Relaxed structures from a DFT study of interstitial H in amorphous In-Ga-Zn oxide (In:Ga:Zn = 5:1:6)

They can include metastable forms and reference structures, such as a clean host or a free molecule. Learned potentials proposed many of the starting structures, and made any amorphous part.

A periodic cell (Ga6HIn30O90Zn36, charge -1), relaxed in r2SCAN:
163
Lattice="12.7285 0 0 0 12.7285 0 0 0 12.7285" pbc="T T T"
O 8.232 2.982 0.022
O 5.267 7.064 0.215
Ga 12.502 7.303 0.2
In 4.833 4.935 0.304
O 11.688 2.371 0.42
Zn 11.251 4.293 0.42
O 0.069 5.405 0.399
O 8.348 5.878 0.353
In 7.057 10.428 0.429
Zn 3.993 1.175 0.916
Zn 9.244 7.439 0.985
O 12.052 10.109 1.041
O 2.764 5.504 1.13
O 3.397 8.834 1.191
O 8.999 10.522 1.322
O 2.14 1.11 1.375
In 10.757 11.715 1.423
O 9.725 0.834 1.509
Zn 1.316 11.994 1.512
O 5.78 1.376 1.696
In 8.25 4.313 1.796
Zn 5.216 8.302 1.769
O 0.504 7.742 1.858
In 7.732 0.624 2.054
O 10.295 4.077 2.107
O 6.035 4.559 2.065
O 6.273 9.821 2.236
O 12.374 0.16 2.33
In 1.019 5.583 2.312
Zn 1.918 8.987 2.416
In 11.258 2.1 2.522
O 10.028 7.976 2.669
Zn 11.814 8.972 2.748
O 0.289 3.356 2.918
Zn 8.883 9.635 3.019
O 7.865 2.602 3.051
O 1.475 10.797 3.06
In 1.849 2.009 3.264
In 5.712 2.753 3.368
O 5.195 7.204 3.372
O 3.644 2.972 3.539
Ga 6.276 5.766 3.507
O 8.108 5.768 3.464
O 10.618 10.863 3.622
O 12.127 6.126 3.691
O 7.793 12.135 3.66
O 4.6 12.16 3.873
Zn 12.631 11.911 4.01
In 10.078 6.271 4.061
O 1.839 5.544 4.222
In 6.285 10.745 4.192
O 2.319 8.377 4.271
O 10.466 1.41 4.397
Zn 9.179 2.914 4.486
In 2.981 11.078 4.452
Zn 9.503 12.453 4.458
O 1.641 0.358 4.566
Ga 4.041 7.872 4.653
O 8.067 9.506 4.748
O 5.512 4.641 4.787
Zn 0.744 7.265 4.805
O 12.393 8.968 4.839
In 12.657 4.391 4.868
In 3.305 4.415 5.041
O 4.615 9.595 4.974
O 6.011 1.741 5.143
O 10.585 4.324 5.093
O 1.472 3.017 5.418
Zn 4.857 0.331 5.582
In 10.514 9.874 5.579
O 10.008 7.63 5.782
O 12.222 11.564 5.879
O 4.061 6.657 6.028
O 8.267 3.476 6.094
Ga 1.644 1.311 6.156
Zn 8.111 8.22 6.186
O 5.97 11.544 6.287
O 9.546 11.715 6.33
O 0.204 6.027 6.408
Ga 7.004 2.28 6.546
In 0.716 9.999 6.496
O 2.633 11.047 6.577
O 3.416 1.072 6.821
In 5.686 5.301 6.781
Zn 10.046 3.679 6.896
O 7.377 6.609 7.04
Zn 4.651 10.283 6.96
In 11.191 0.259 7.141
O 3.264 4.359 7.154
In 11.394 7.134 7.332
In 7.713 11.533 7.45
O 0.413 1.102 7.454
Zn 3.112 7.63 7.454
O 11.425 9.314 7.535
O 7.558 0.895 7.636
O 5.865 3.312 7.574
Zn 1.471 5.147 7.583
O 1.458 8.609 7.726
O 7.793 9.442 7.713
O 10.318 2.028 7.848
Zn 4.024 2.626 7.758
O 10.325 5.313 7.973
O 4.619 8.704 7.991
Zn 3.068 12.291 8.171
Zn 6.267 7.718 8.324
Zn 8.411 5.634 8.422
O 0.551 3.988 8.832
O 5.546 5.852 8.791
O 2.252 6.482 8.844
O 4.537 11.352 9.039
O 11.059 11.927 8.957
In 8.631 1.806 9.149
Ga 11.248 10.132 9.225
O 8.13 3.838 9.346
In 0.724 1.983 9.406
O 11.918 6.985 9.441
In 3.728 5.238 9.473
O 2.319 0.658 9.585
O 4.132 3.2 9.607
Zn 6.135 3.62 9.645
In 11.622 4.863 9.598
Zn 7.99 9.537 9.687
In 1.237 8.193 9.798
O 7.614 11.527 9.773
Zn 4.689 9.475 9.863
H 11.855 1.825 10.13
O 6.421 8.474 10.114
O 8.601 6.502 10.212
O 9.861 9.313 10.156
O 6.578 1.588 10.343
O 0.03 9.878 10.267
Zn 10.286 7.415 10.512
In 5.686 12.301 10.519
Zn 11.386 0.112 10.654
O 9.62 1.13 10.813
O 3.172 8.833 10.852
Zn 3.444 2.222 11.083
O 10.603 4.43 11.295
In 8.514 4.609 11.318
Zn 8.708 12.183 11.284
Zn 2.232 12.435 11.26
O 6.342 4.851 11.387
O 3.357 5.475 11.445
O 1.604 2.847 11.48
In 6.917 7.073 11.59
O 1.099 7.463 11.737
O 0.266 12.704 11.739
O 4.101 0.44 11.757
O 5.433 10.574 11.824
O 10.418 11.506 11.942
Zn 0.156 10.628 12.055
Zn 1.779 4.593 12.285
Zn 9.957 9.618 12.265
In 6.415 1.985 12.375
In 3.087 7.342 12.43
O 10.807 7.731 12.415
Zn 3.671 10.158 12.439
Zn 9.899 1.888 12.543
O 8.076 8.64 12.496
Zn 0.661 1.643 12.707
O 4.529 2.915 12.656
O 2.05 11.098 12.659
O 7.325 12.603 12.687

A periodic cell (Ga6HIn30O90Zn36, charge -1), relaxed in HSE06:
163
Lattice="12.7285 0 0 0 12.7285 0 0 0 12.7285" pbc="T T T"
O 8.214 2.988 0.012
O 5.278 7.059 0.207
Ga 12.508 7.284 0.179
In 4.859 4.942 0.293
O 11.67 2.346 0.414
Zn 11.257 4.27 0.421
O 0.064 5.396 0.427
O 8.354 5.867 0.357
In 7.054 10.434 0.436
Zn 3.985 1.193 0.91
Zn 9.247 7.435 0.981
O 12.043 10.126 1.047
O 2.766 5.521 1.13
O 3.386 8.815 1.171
O 8.988 10.505 1.346
O 2.131 1.113 1.39
In 10.729 11.704 1.413
O 9.704 0.815 1.505
Zn 1.307 11.994 1.522
O 5.78 1.383 1.697
In 8.249 4.308 1.792
O 0.496 7.755 1.832
Zn 5.205 8.296 1.765
In 7.722 0.626 2.076
O 10.277 4.029 2.095
O 6.037 4.569 2.068
O 6.177 9.882 2.193
O 12.342 0.124 2.332
In 1.031 5.631 2.309
Zn 1.93 8.984 2.422
In 11.25 2.07 2.509
O 10.025 7.961 2.677
Zn 11.796 8.959 2.72
O 0.265 3.318 2.923
O 7.848 2.607 3.041
Zn 8.895 9.627 3.059
O 1.497 10.797 3.077
In 1.844 2.021 3.264
In 5.71 2.761 3.361
O 5.242 7.229 3.387
O 3.646 2.959 3.539
O 8.125 5.749 3.469
Ga 6.292 5.77 3.51
O 12.125 6.131 3.682
O 10.602 10.814 3.663
O 7.778 12.134 3.668
O 4.61 12.193 3.884
Zn 12.634 11.896 4.016
In 10.082 6.279 4.075
O 1.821 5.488 4.209
O 2.324 8.279 4.217
In 6.253 10.741 4.165
O 10.441 1.399 4.365
Zn 9.185 2.922 4.464
In 2.98 11.154 4.451
Zn 9.493 12.431 4.473
O 1.634 0.374 4.561
Ga 4.05 7.88 4.641
O 7.93 9.453 4.693
In 12.66 4.384 4.835
O 5.5 4.663 4.784
Zn 0.746 7.247 4.815
O 12.443 8.974 4.879
O 4.552 9.627 4.947
In 3.304 4.398 5.022
O 10.603 4.336 5.09
O 6.006 1.785 5.153
O 1.463 3.015 5.415
Zn 4.893 0.349 5.595
In 10.595 9.88 5.619
O 10.015 7.662 5.781
O 12.239 11.55 5.899
O 4.078 6.69 6.03
O 8.297 3.461 6.089
Ga 1.647 1.321 6.154
Zn 8.1 8.241 6.174
O 5.969 11.543 6.287
O 9.56 11.689 6.345
O 0.199 6.026 6.408
Ga 7.014 2.301 6.55
In 0.752 9.994 6.516
O 2.626 11.074 6.562
O 3.415 1.089 6.822
In 5.664 5.327 6.775
Zn 10.068 3.661 6.886
Zn 4.628 10.291 6.938
O 7.372 6.612 7.043
O 3.269 4.369 7.115
In 11.208 0.233 7.167
In 11.387 7.114 7.328
O 0.416 1.1 7.45
In 7.707 11.54 7.437
Zn 3.143 7.634 7.479
O 7.562 0.904 7.633
O 5.883 3.344 7.57
Zn 1.47 5.134 7.584
O 11.46 9.287 7.556
Zn 4.038 2.657 7.74
O 7.807 9.464 7.703
O 10.321 1.996 7.836
O 1.516 8.656 7.775
O 10.322 5.3 7.969
O 4.64 8.733 7.994
Zn 3.073 12.323 8.18
Zn 6.271 7.728 8.327
Zn 8.406 5.623 8.422
O 0.531 3.981 8.832
O 5.521 5.875 8.772
O 2.26 6.469 8.839
O 11.108 11.897 8.965
In 8.643 1.805 9.139
O 4.519 11.372 9.059
Ga 11.268 10.103 9.242
In 0.711 1.983 9.396
O 8.138 3.821 9.36
O 11.904 6.967 9.428
In 3.739 5.253 9.493
O 2.303 0.68 9.591
O 4.135 3.224 9.595
Zn 6.141 3.608 9.649
In 11.612 4.861 9.594
Zn 7.99 9.555 9.671
In 1.254 8.182 9.808
O 7.603 11.539 9.764
Zn 4.693 9.484 9.866
H 11.86 1.841 10.138
O 6.433 8.475 10.118
O 8.598 6.493 10.215
O 9.861 9.307 10.152
O 0.027 9.833 10.302
O 6.57 1.575 10.36
Zn 10.282 7.411 10.514
In 5.676 12.305 10.519
Zn 11.38 0.088 10.666
O 9.621 1.129 10.799
O 3.178 8.816 10.859
Zn 3.451 2.246 11.077
O 10.602 4.447 11.29
In 8.513 4.613 11.321
Zn 8.686 12.2 11.28
Zn 2.235 12.454 11.268
O 6.351 4.878 11.373
O 1.61 2.856 11.494
O 3.376 5.471 11.455
In 6.924 7.081 11.587
O 1.11 7.397 11.716
O 0.265 12.697 11.744
O 4.1 0.461 11.755
O 5.439 10.591 11.819
O 10.387 11.5 11.95
Zn 0.175 10.632 12.068
Zn 1.786 4.603 12.297
Zn 9.943 9.612 12.257
In 6.417 1.965 12.385
In 3.094 7.331 12.427
O 10.815 7.731 12.416
Zn 3.677 10.151 12.445
Zn 9.87 1.878 12.547
O 8.069 8.643 12.505
Zn 0.652 1.648 12.698
O 4.555 2.928 12.651
O 2.062 11.109 12.665
O 7.326 12.602 12.709

A periodic cell (Ga6HIn30O90Zn36, charge -1), relaxed in r2SCAN:
163
Lattice="12.7285 0 0 0 12.7285 0 0 0 12.7285" pbc="T T T"
O 8.259 2.951 0.027
O 5.215 7.118 0.202
In 4.811 4.995 0.289
Ga 12.442 7.25 0.281
O 0.109 5.407 0.354
O 8.337 5.876 0.383
O 11.743 2.337 0.464
Zn 11.298 4.262 0.454
In 7.04 10.445 0.473
Zn 3.972 1.202 0.928
Zn 9.2 7.447 1.043
O 2.781 5.561 1.093
O 3.367 8.99 1.111
O 12.186 10.146 1.274
O 2.109 1.122 1.397
O 9.02 10.466 1.372
O 9.747 0.832 1.518
In 10.752 11.679 1.537
Zn 1.247 11.986 1.572
O 5.778 1.4 1.691
In 8.271 4.291 1.799
Zn 5.156 8.366 1.751
O 0.48 7.698 1.907
O 6.026 4.547 2.031
In 7.746 0.647 2.055
O 10.322 4.076 2.117
In 1.08 5.6 2.346
O 6.212 9.869 2.256
O 12.373 0.147 2.42
Zn 1.896 9.004 2.37
In 11.261 2.088 2.559
O 10.036 7.956 2.702
O 0.305 3.332 2.926
Zn 11.828 8.886 2.864
O 7.878 2.606 3.064
Zn 8.912 9.601 3.094
O 1.531 10.796 3.123
In 1.847 1.996 3.335
O 5.267 7.232 3.327
In 5.721 2.76 3.385
O 8.12 5.721 3.45
Ga 6.29 5.76 3.457
O 7.8 12.128 3.635
O 3.655 2.929 3.659
O 12.153 6.079 3.688
O 10.628 10.883 3.71
O 4.651 12.218 3.876
O 2.368 8.087 3.988
In 10.093 6.205 4.06
Zn 12.62 11.869 4.1
In 6.3 10.744 4.211
O 1.827 5.421 4.282
O 10.454 1.41 4.424
Zn 9.16 2.908 4.531
In 3.033 11.178 4.474
Zn 9.462 12.476 4.503
O 1.63 0.33 4.647
Ga 4.055 7.83 4.589
O 5.56 4.62 4.758
Zn 0.786 7.208 4.834
O 8.062 9.532 4.797
In 12.66 4.357 4.881
O 12.424 8.925 4.893
O 4.552 9.584 4.956
O 6.122 1.727 5.138
O 10.598 4.259 5.109
In 3.342 4.41 5.152
O 1.44 2.966 5.475
Zn 4.906 0.383 5.591
O 10.01 7.51 5.694
In 10.556 9.915 5.652
O 4.165 6.575 5.962
O 12.256 11.454 5.993
Ga 1.645 1.294 6.242
O 8.281 3.502 6.165
Zn 8.266 8.285 6.299
O 5.97 11.563 6.283
O 0.131 6.035 6.441
H 2.039 8.348 6.358
In 0.925 9.907 6.445
O 9.528 11.805 6.366
Ga 7.014 2.293 6.595
O 2.708 11.065 6.632
In 5.867 5.325 6.725
O 3.458 1.124 6.812
Zn 10.084 3.667 6.936
Zn 4.739 10.23 6.954
O 7.452 6.65 7.109
In 11.203 0.23 7.218
O 3.096 4.377 7.275
Zn 3.134 7.605 7.315
In 11.356 7.232 7.373
O 5.823 3.352 7.534
In 7.706 11.558 7.485
O 0.439 1.063 7.584
Zn 1.306 5.134 7.64
O 10.405 9.155 7.619
O 7.549 0.924 7.703
O 7.515 9.465 7.725
Zn 3.996 2.664 7.833
O 10.379 2.042 7.957
O 10.341 5.324 7.994
O 4.532 8.687 8.018
O 0.154 8.958 8.088
Zn 3.235 12.319 8.157
Zn 6.242 7.761 8.321
Zn 8.462 5.662 8.466
O 5.505 5.866 8.739
O 2.129 6.688 8.73
O 0.466 3.927 8.942
O 11.092 11.776 8.921
Ga 11.304 9.948 9.097
O 4.646 11.351 9.052
In 8.636 1.814 9.224
O 8.108 3.854 9.38
In 3.625 5.35 9.354
O 2.592 0.791 9.533
In 0.851 1.97 9.493
O 4.165 3.338 9.641
Zn 6.113 3.816 9.621
O 11.895 6.935 9.602
Zn 8.028 9.536 9.647
In 11.535 4.863 9.658
O 7.67 11.538 9.817
In 1.119 8.269 9.85
Zn 4.704 9.496 9.888
O 6.419 8.489 10.13
O 8.611 6.493 10.269
O 9.853 9.342 10.264
O 6.594 1.582 10.393
O 12.651 9.968 10.447
Zn 10.261 7.451 10.585
In 5.735 12.308 10.571
Zn 11.418 12.456 10.677
O 9.764 1.081 10.783
O 3.09 8.954 10.8
O 0.309 0.647 11.062
Zn 3.536 2.236 11.053
Zn 2.189 12.51 11.146
O 10.579 4.282 11.348
O 3.269 5.649 11.339
Zn 8.753 12.205 11.329
In 8.504 4.611 11.365
O 6.33 4.914 11.409
O 1.697 2.933 11.464
In 6.905 7.1 11.607
O 4.093 0.437 11.804
O 1.022 7.913 11.945
O 5.394 10.592 11.856
O 10.456 11.519 12.091
Zn 1.832 4.649 12.263
Zn 9.882 9.633 12.275
Zn 0.278 10.03 12.282
In 6.404 2.028 12.4
In 3.082 7.467 12.387
Zn 3.572 10.342 12.398
Zn 9.969 1.854 12.518
O 10.772 7.746 12.5
O 8.022 8.638 12.565
O 1.857 11.261 12.564
Zn 0.744 1.76 12.707
O 4.513 2.965 12.668
O 7.345 12.583 12.71

A periodic cell (Ga6HIn30O90Zn36, charge -1), relaxed in HSE06:
163
Lattice="12.7285 0 0 0 12.7285 0 0 0 12.7285" pbc="T T T"
O 8.264 3.014 0.007
Ga 12.534 7.087 0.059
In 4.953 4.992 0.222
O 5.368 7.153 0.177
O 8.329 5.918 0.369
In 7.018 10.434 0.415
O 11.678 2.308 0.498
Zn 11.351 4.253 0.609
O 0.182 5.338 0.666
Zn 9.284 7.482 0.946
Zn 3.996 1.245 0.953
O 2.946 5.702 1.058
O 3.366 8.938 1.073
O 11.675 9.966 1.145
O 2.103 1.237 1.415
O 9.634 0.839 1.508
In 10.548 11.652 1.533
O 0.55 7.923 1.55
Zn 1.296 12.191 1.642
O 5.815 1.314 1.724
Zn 5.175 8.359 1.733
O 8.58 10.954 1.74
In 8.251 4.301 1.8
O 6.044 4.562 2.039
O 5.979 10.019 2.139
In 7.707 0.414 2.169
O 10.263 4.05 2.197
In 1.368 6.076 2.367
Zn 1.952 9.118 2.357
O 12.245 12.713 2.362
In 11.167 1.954 2.585
O 9.931 7.996 2.686
Zn 11.795 8.74 2.752
O 7.841 2.592 3.046
O 0.125 3.066 3.054
O 1.518 10.846 3.058
Zn 8.842 9.634 3.158
O 5.268 7.251 3.316
In 1.851 2.064 3.384
In 5.743 2.732 3.369
O 8.116 5.722 3.48
Ga 6.285 5.773 3.466
O 3.681 2.929 3.604
O 12.166 6.266 3.608
O 2.28 7.772 3.72
O 10.444 10.902 3.81
O 4.555 12.239 3.92
In 10.082 6.25 4.023
O 7.561 12.32 4.012
O 1.797 5.217 4.148
In 6.13 10.733 4.147
Zn 12.523 11.754 4.063
O 10.345 1.379 4.45
Zn 9.145 2.956 4.47
Ga 3.958 7.802 4.488
In 2.889 11.308 4.53
O 1.572 0.371 4.642
O 7.682 9.359 4.635
In 12.647 4.384 4.691
O 12.443 9.035 4.664
Zn 9.359 12.445 4.668
O 5.527 4.673 4.773
Zn 0.671 7.324 4.886
O 4.279 9.581 4.865
In 3.337 4.367 5.114
O 10.617 4.372 5.111
O 5.932 1.888 5.242
O 1.454 3.004 5.523
Zn 4.944 0.363 5.625
O 9.98 7.649 5.712
In 10.691 9.857 5.658
O 4.051 6.618 5.893
O 12.294 11.459 5.993
Zn 8.081 8.245 6.131
O 8.337 3.452 6.158
Ga 1.633 1.324 6.255
O 5.885 11.48 6.307
O 0.168 6.022 6.366
H 1.823 8.373 6.416
O 9.565 11.622 6.499
Ga 7.015 2.328 6.599
O 2.66 11.105 6.642
In 5.771 5.356 6.734
O 3.435 1.116 6.84
In 0.85 9.957 6.766
Zn 10.141 3.553 6.891
Zn 4.548 10.23 6.889
O 7.434 6.608 7.06
O 3.182 4.384 7.228
In 11.251 0.124 7.301
In 11.275 6.991 7.282
Zn 3.156 7.593 7.321
O 11.49 9.103 7.484
In 7.635 11.517 7.462
O 7.54 0.9 7.649
O 0.448 1.049 7.606
O 5.901 3.41 7.613
Zn 1.345 5.07 7.57
O 7.672 9.413 7.688
Zn 4.063 2.662 7.8
O 10.379 1.925 7.938
O 10.323 5.204 7.997
O 4.514 8.733 8.021
Zn 3.18 12.33 8.206
Zn 6.269 7.822 8.311
Zn 8.406 5.567 8.423
O 5.428 6.017 8.658
O 2.152 6.641 8.686
O 0.864 9.849 8.8
O 0.452 3.898 8.886
O 4.588 11.385 9.124
O 11.3 11.739 9.057
In 8.627 1.777 9.176
Ga 11.65 9.948 9.251
O 8.172 3.804 9.406
In 3.666 5.325 9.35
O 11.925 6.914 9.377
In 0.873 1.976 9.496
O 2.583 0.829 9.577
O 4.172 3.317 9.62
Zn 8.087 9.563 9.637
Zn 6.152 3.654 9.714
In 11.576 4.851 9.666
O 7.637 11.541 9.744
In 1.231 8.17 9.94
Zn 4.695 9.525 9.912
O 9.967 9.286 10
O 6.469 8.53 10.131
O 8.634 6.485 10.202
O 6.578 1.604 10.395
Zn 10.311 7.409 10.429
In 5.701 12.336 10.595
O 9.715 1.102 10.79
Zn 11.345 12.609 10.766
O 3.085 8.921 10.906
O 12.38 9.386 10.988
O 0.308 0.703 11.109
Zn 3.54 2.311 11.108
Zn 2.194 12.576 11.207
O 6.42 4.938 11.341
O 3.533 5.556 11.348
Zn 8.687 12.194 11.276
O 10.671 4.39 11.407
In 8.572 4.641 11.356
O 1.704 3.054 11.478
O 1.197 6.943 11.612
In 7.028 7.16 11.595
O 4.043 0.448 11.845
O 5.371 10.584 11.814
Zn 10.372 9.533 12.011
O 10.337 11.498 12.07
Zn 1.831 4.843 12.224
In 3.225 7.389 12.364
O 10.823 7.5 12.369
Zn 3.578 10.329 12.442
Zn 9.903 1.887 12.546
In 6.492 1.951 12.454
O 8.23 8.795 12.509
Zn 0.294 10.212 12.536
O 7.251 12.59 12.586
Zn 0.718 1.923 12.705
O 4.64 2.946 12.677
O 1.845 11.303 12.656

A periodic cell (Ga6HIn30O90Zn36, charge -1), relaxed in r2SCAN:
163
Lattice="12.7285 0 0 0 12.7285 0 0 0 12.7285" pbc="T T T"
O 8.233 2.977 0.031
O 5.215 7.126 0.202
Ga 12.445 7.284 0.241
In 4.811 5.003 0.298
O 0.09 5.433 0.323
O 11.724 2.348 0.433
Zn 11.286 4.279 0.431
O 8.324 5.877 0.381
In 7.033 10.428 0.445
Zn 3.983 1.197 0.935
Zn 9.198 7.443 1.013
O 11.957 9.961 0.999
O 2.76 5.581 1.097
O 3.335 8.973 1.086
O 2.108 1.171 1.346
O 8.989 10.51 1.334
O 9.726 0.819 1.504
In 10.771 11.672 1.475
Zn 1.353 12.044 1.515
O 5.763 1.377 1.719
In 8.262 4.297 1.809
Zn 5.121 8.354 1.751
O 0.519 7.688 1.869
O 6.032 4.546 2.036
In 7.733 0.632 2.064
O 10.305 4.026 2.081
O 6.154 9.876 2.205
O 12.372 0.121 2.304
In 1.032 5.578 2.32
Zn 1.887 9 2.371
In 11.264 2.065 2.531
O 10.002 7.962 2.674
Zn 11.817 8.881 2.778
O 0.292 3.374 2.906
O 1.508 10.818 2.975
O 7.845 2.601 3.07
Zn 8.919 9.648 3.071
In 1.841 2.031 3.299
O 5.191 7.173 3.302
In 5.689 2.764 3.39
O 8.116 5.738 3.472
Ga 6.287 5.757 3.462
O 3.621 3.004 3.602
O 10.589 10.888 3.631
O 12.105 6.103 3.673
O 7.769 12.129 3.653
O 4.442 11.947 3.942
Zn 0.006 11.882 4.024
In 10.065 6.303 4.101
O 1.839 5.576 4.236
O 2.446 8.348 4.156
In 6.255 10.722 4.172
O 10.444 1.413 4.402
Zn 9.165 2.921 4.497
Zn 9.485 12.438 4.463
O 1.497 0.456 4.61
In 2.915 10.743 4.621
Ga 4.114 7.777 4.665
O 12.402 8.928 4.701
O 7.954 9.46 4.693
O 5.525 4.635 4.76
Zn 0.783 7.301 4.811
In 12.619 4.401 4.862
O 5.948 1.654 5.125
O 10.541 4.326 5.103
In 3.275 4.446 5.138
O 4.78 9.421 5.146
Zn 4.747 0.248 5.549
O 1.442 3.07 5.476
In 10.717 9.914 5.597
O 10.007 7.659 5.788
O 12.217 11.562 5.909
O 4.045 6.542 6.039
O 8.212 3.457 6.108
Ga 1.588 1.358 6.217
Zn 8.132 8.287 6.191
O 6.037 11.587 6.271
O 9.56 11.716 6.33
O 0.179 5.962 6.409
Ga 6.958 2.215 6.516
In 1.07 10.269 6.574
In 5.828 5.233 6.737
O 3.356 0.967 6.861
Zn 10.007 3.692 6.91
Zn 5.231 10.052 7.041
O 7.396 6.646 7.052
In 11.191 0.281 7.152
O 3.155 4.275 7.269
In 11.461 7.181 7.311
Zn 3.015 7.602 7.383
O 5.812 3.253 7.524
O 1.26 8.453 7.536
In 7.774 11.595 7.468
O 0.37 1.203 7.553
Zn 1.368 5.054 7.628
O 11.292 9.283 7.574
O 7.589 0.926 7.667
O 7.545 9.491 7.697
Zn 3.989 2.55 7.848
O 10.346 2.072 7.912
O 10.318 5.359 7.955
O 4.525 8.63 8.037
Zn 8.434 5.693 8.437
Zn 6.198 7.631 8.373
O 1.581 11.295 8.364
Zn 3.219 12.328 8.386
O 5.577 5.768 8.753
O 2.173 6.467 8.837
O 0.418 3.94 8.924
O 10.932 11.925 8.941
O 4.738 11.353 9.029
In 8.641 1.837 9.19
Ga 11.168 10.135 9.2
H 1.104 10.969 9.154
O 8.132 3.875 9.355
In 3.705 5.257 9.402
In 0.845 2.01 9.472
O 11.919 7.001 9.483
O 2.67 1.008 9.628
Zn 6.162 3.707 9.614
In 11.517 4.904 9.621
O 4.24 3.283 9.652
In 1.179 8.19 9.693
Zn 7.939 9.557 9.683
O 7.684 11.546 9.809
Zn 4.682 9.505 9.881
O 6.394 8.459 10.118
O 8.606 6.513 10.235
O 9.812 9.348 10.203
O 0.019 9.942 10.179
O 6.62 1.6 10.385
Zn 10.263 7.461 10.52
In 5.763 12.314 10.59
Zn 11.347 12.667 10.676
O 9.717 1.156 10.807
O 3.085 8.934 10.779
O 0.322 0.668 11.028
Zn 3.523 2.268 11.088
Zn 2.22 12.586 11.153
O 10.576 4.345 11.322
Zn 8.742 12.227 11.329
In 8.496 4.626 11.351
O 6.336 4.914 11.412
O 3.335 5.625 11.379
O 1.677 2.987 11.462
In 6.903 7.093 11.622
O 4.123 0.411 11.831
O 0.983 7.947 11.846
O 5.393 10.563 11.823
O 10.452 11.532 12.003
Zn 0.332 9.998 12.119
Zn 1.832 4.68 12.27
Zn 9.972 9.623 12.34
In 6.4 2.024 12.406
In 3.059 7.462 12.361
O 10.754 7.68 12.425
Zn 3.57 10.331 12.381
O 8.05 8.648 12.515
O 1.837 11.254 12.48
Zn 9.918 1.896 12.555
Zn 0.728 1.803 12.678
O 4.521 2.962 12.686
O 7.31 12.597 12.682

A periodic cell (Ga6HIn30O90Zn36, charge -1), relaxed in HSE06:
163
Lattice="12.7285 0 0 0 12.7285 0 0 0 12.7285" pbc="T T T"
O 8.218 2.98 0.024
O 5.215 7.118 0.196
Ga 12.452 7.266 0.225
In 4.82 5.006 0.289
O 0.088 5.422 0.334
O 11.712 2.333 0.433
Zn 11.282 4.265 0.435
O 8.325 5.861 0.383
In 7.041 10.428 0.46
Zn 3.981 1.207 0.917
Zn 9.191 7.436 1.001
O 11.948 9.956 0.987
O 2.764 5.573 1.094
O 3.327 8.957 1.073
O 2.103 1.176 1.35
O 8.995 10.485 1.349
O 9.715 0.801 1.506
In 10.756 11.656 1.485
Zn 1.349 12.045 1.514
O 5.759 1.383 1.722
Zn 5.116 8.348 1.746
In 8.255 4.288 1.804
O 0.526 7.68 1.847
O 6.022 4.548 2.037
In 7.729 0.642 2.081
O 10.284 3.983 2.075
O 6.113 9.9 2.186
O 12.357 0.09 2.3
In 1.038 5.589 2.312
Zn 1.882 9 2.363
In 11.264 2.041 2.519
O 9.982 7.936 2.672
Zn 11.791 8.841 2.744
O 0.289 3.364 2.906
O 1.535 10.824 2.981
O 7.823 2.606 3.061
Zn 8.933 9.632 3.102
In 1.841 2.047 3.282
O 5.212 7.176 3.305
In 5.679 2.771 3.387
Ga 6.293 5.75 3.461
O 8.12 5.714 3.47
O 3.613 3.007 3.614
O 12.095 6.086 3.643
O 10.577 10.877 3.665
O 7.763 12.135 3.656
Zn 0.04 11.876 4.036
O 4.44 11.932 3.96
In 10.063 6.294 4.097
O 2.468 8.364 4.147
O 1.837 5.591 4.221
In 6.252 10.724 4.154
O 10.433 1.411 4.365
Zn 9.174 2.927 4.47
Zn 9.489 12.425 4.473
O 1.464 0.511 4.604
O 12.383 8.902 4.637
In 2.94 10.696 4.606
Ga 4.129 7.778 4.654
O 7.885 9.425 4.665
In 12.616 4.416 4.839
O 5.508 4.654 4.763
Zn 0.778 7.314 4.804
O 5.932 1.683 5.13
O 10.559 4.329 5.109
In 3.261 4.457 5.124
O 4.781 9.421 5.141
Zn 4.762 0.25 5.549
O 1.427 3.116 5.494
In 10.811 9.915 5.614
O 9.992 7.632 5.774
O 12.269 11.539 5.947
O 4.039 6.563 6.035
O 8.241 3.425 6.096
Ga 1.584 1.398 6.21
Zn 8.133 8.293 6.186
O 6.055 11.592 6.266
O 9.592 11.71 6.346
O 0.169 5.993 6.403
Ga 6.96 2.23 6.512
In 5.786 5.263 6.737
In 1.204 10.377 6.656
O 3.348 0.989 6.856
Zn 10.022 3.651 6.902
Zn 5.296 10.026 7.02
O 7.378 6.639 7.068
In 11.212 0.254 7.187
O 3.159 4.296 7.243
In 11.4 7.135 7.306
Zn 3.033 7.629 7.396
O 0.367 1.224 7.544
O 5.828 3.288 7.51
In 7.788 11.614 7.45
Zn 1.351 5.047 7.613
O 1.317 8.545 7.579
O 11.235 9.222 7.587
O 7.574 0.935 7.669
O 7.54 9.518 7.682
Zn 4.006 2.583 7.826
O 10.334 2.029 7.917
O 10.312 5.321 7.964
O 4.554 8.64 8.04
Zn 8.428 5.667 8.439
Zn 6.202 7.618 8.399
Zn 3.241 12.375 8.405
O 1.562 11.379 8.46
O 5.539 5.772 8.751
O 2.162 6.468 8.816
O 0.407 3.934 8.928
O 10.962 11.892 8.951
O 4.728 11.37 9.055
In 8.626 1.828 9.193
Ga 11.172 10.101 9.199
H 1.114 10.939 9.207
O 8.125 3.856 9.375
In 3.679 5.265 9.403
In 0.849 2.011 9.464
O 11.902 6.978 9.47
O 2.673 1.051 9.632
O 4.243 3.309 9.637
Zn 6.154 3.759 9.613
In 11.512 4.894 9.626
In 1.17 8.169 9.69
Zn 7.939 9.575 9.67
O 7.685 11.556 9.803
Zn 4.685 9.511 9.877
O 6.407 8.462 10.127
O 8.6 6.5 10.235
O 9.811 9.343 10.211
O 0.021 9.91 10.176
O 6.614 1.569 10.409
Zn 10.252 7.457 10.526
In 5.764 12.308 10.597
Zn 11.338 12.66 10.682
O 9.707 1.156 10.802
O 3.093 8.924 10.783
O 0.316 0.683 11.011
Zn 3.536 2.287 11.076
Zn 2.214 12.605 11.151
O 10.569 4.361 11.32
Zn 8.731 12.234 11.335
In 8.492 4.628 11.356
O 6.34 4.946 11.408
O 3.331 5.631 11.375
O 1.684 2.992 11.465
In 6.906 7.099 11.624
O 4.114 0.416 11.825
O 0.99 7.919 11.83
O 5.408 10.579 11.836
O 10.441 11.537 12.016
Zn 0.351 9.986 12.116
Zn 1.836 4.683 12.273
Zn 9.983 9.622 12.348
In 6.406 2.004 12.414
In 3.068 7.459 12.351
O 10.762 7.67 12.427
Zn 3.577 10.322 12.38
O 8.039 8.645 12.526
O 1.84 11.256 12.476
Zn 9.897 1.883 12.564
Zn 0.719 1.816 12.664
O 4.548 2.971 12.672
O 7.318 12.59 12.714
